Relaxed structures: GaN/In0.125Al0.125Ga0.75N on GaN(10−10)

Each layer is strained to the substrate's lattice, and an alloy is one quasirandom cell.

Bulk In0.125Al0.125Ga0.75N, strained in its (10-10) plane (2 Al, 12 Ga, 2 In and 16 N atoms), relaxed in r2SCAN+rVV10:
32
Lattice="10.362 0 0 0 6.364 0 0 -3.182 5.6116" pbc="T T T"
N 0.608 1.685 0.834
Al 3.908 1.596 0.914
N 5.788 1.602 0.902
Ga 9.028 1.607 0.933
N 0.769 4.683 0.876
Ga 3.918 4.754 0.922
N 5.873 4.768 0.917
In 9.03 4.764 0.92
In 1.337 0.03 1.901
N 3.45 0.033 1.862
Ga 6.422 0.025 1.878
N 8.371 0.101 1.939
N 3.291 3.132 1.857
N 8.353 3.085 1.95
Ga 1.331 3.162 1.868
Ga 6.427 3.161 1.885
N 5.839 -0.013 3.745
N 0.688 3.217 3.748
Ga 3.858 3.194 3.743
N 5.797 3.197 3.735
Ga 9.067 3.181 3.731
Ga 3.907 -0.02 3.761
Ga 9.026 0.003 3.752
N 0.614 -0.034 3.869
Ga 6.436 1.6 4.649
N 8.361 1.605 4.56
Al 1.275 -1.582 4.692
N 3.192 -1.592 4.734
Ga 6.465 -1.598 4.68
N 8.411 -1.601 4.685
Ga 1.32 1.583 4.669
N 3.27 1.583 4.674

A superlattice of the two layers (4 Al, 56 Ga, 4 In and 64 N atoms), relaxed in r2SCAN:
128
Lattice="10.362 0 0 0 6.364 0 0 0 22.2458" pbc="T T T"
N 0.666 1.573 0.87
Ga 3.865 1.588 0.872
N 5.819 1.588 0.885
Ga 9.067 1.584 0.899
N 0.646 4.783 0.929
Ga 3.876 4.772 0.891
N 5.825 4.773 0.898
Ga 9.059 4.775 0.928
Ga 1.292 0.004 1.834
N 3.242 0 1.815
Ga 6.464 0.002 1.816
N 8.417 0.004 1.827
Ga 1.287 3.172 1.811
N 3.239 3.178 1.81
Ga 6.466 3.177 1.811
N 8.422 3.174 1.819
N 0.65 0.001 3.664
Ga 9.059 0 3.659
N 0.653 3.178 3.653
Ga 3.878 3.181 3.654
N 5.83 3.182 3.653
Ga 9.06 3.18 3.655
Ga 3.881 6.363 3.656
N 5.83 6.363 3.656
Ga 1.294 1.59 4.576
N 3.244 1.59 4.58
Ga 6.467 1.591 4.575
N 8.418 1.591 4.563
Ga 1.29 4.772 4.576
N 3.243 4.772 4.585
Ga 6.468 4.772 4.579
N 8.421 4.771 4.574
N 0.653 1.587 6.408
Ga 3.88 1.589 6.423
N 5.829 1.59 6.414
Ga 9.063 1.591 6.388
N 0.652 4.777 6.414
Ga 3.88 4.774 6.432
N 5.833 4.774 6.423
Ga 9.059 4.773 6.413
Ga 1.29 0.003 7.341
Ga 6.47 0.005 7.344
N 8.424 0.015 7.312
Ga 1.292 3.179 7.317
Ga 6.468 3.177 7.339
N 8.42 3.168 7.306
N 3.242 0.004 7.36
N 3.244 3.177 7.354
Ga 9.062 0.02 9.145
N 0.656 3.179 9.142
Ga 9.062 3.165 9.135
N 0.661 0.006 9.189
Ga 3.879 0.017 9.207
N 5.824 0.017 9.184
Ga 3.881 3.164 9.2
N 5.824 3.167 9.178
N 8.367 4.773 9.927
Ga 1.29 1.614 10.104
Ga 6.467 1.595 10.125
N 8.42 1.595 10.115
Ga 1.332 4.753 10.061
N 3.281 4.771 10.119
Ga 6.441 4.772 10.078
N 3.255 1.592 10.195
N 0.592 1.704 11.906
N 0.77 4.672 11.882
In 9.029 4.762 11.92
Al 3.923 1.6 11.981
N 5.8 1.604 11.961
Ga 9.021 1.613 11.978
Ga 3.925 4.757 11.97
N 5.884 4.768 11.96
In 1.333 0.023 12.92
N 3.448 0.033 12.906
Ga 6.432 0.022 12.923
N 3.295 3.138 12.905
Ga 1.335 3.175 12.914
Ga 6.434 3.167 12.935
N 8.381 0.091 12.972
N 8.357 3.1 12.99
Ga 9.035 0.001 14.79
N 0.69 3.224 14.789
Ga 3.861 3.194 14.785
N 5.802 3.196 14.781
Ga 9.071 3.184 14.773
Ga 3.906 6.346 14.8
N 5.841 6.352 14.786
N 0.623 6.329 14.901
N 8.371 1.604 15.611
Ga 1.317 1.588 15.707
N 3.269 1.585 15.709
Ga 6.444 1.598 15.691
Al 1.279 4.783 15.732
Ga 6.469 4.767 15.717
N 8.415 4.764 15.729
N 3.194 4.774 15.764
N 0.765 1.509 17.53
Al 3.907 4.778 17.545
N 5.788 4.782 17.545
N 0.613 4.861 17.485
Ga 3.92 1.576 17.562
N 5.879 1.587 17.569
In 9.024 1.58 17.597
Ga 9.035 4.786 17.588
N 3.446 3.221 18.489
Ga 6.427 3.213 18.524
Ga 1.332 6.345 18.509
N 3.292 6.313 18.48
Ga 6.428 6.337 18.528
In 1.332 3.214 18.574
N 8.377 3.295 18.618
N 8.352 6.251 18.621
N 0.678 0.03 20.379
Ga 3.906 3.179 20.381
N 5.845 3.182 20.389
Ga 9.026 3.2 20.441
Ga 9.065 6.342 20.405
Ga 3.858 6.361 20.356
N 5.804 6.362 20.374
N 0.609 3.149 20.556
Al 1.273 1.575 21.329
N 3.176 1.59 21.275
Ga 6.468 1.58 21.295
N 8.413 1.575 21.311
Ga 1.28 4.786 21.345
N 3.233 4.769 21.292
Ga 6.467 4.782 21.308
N 8.413 4.787 21.357
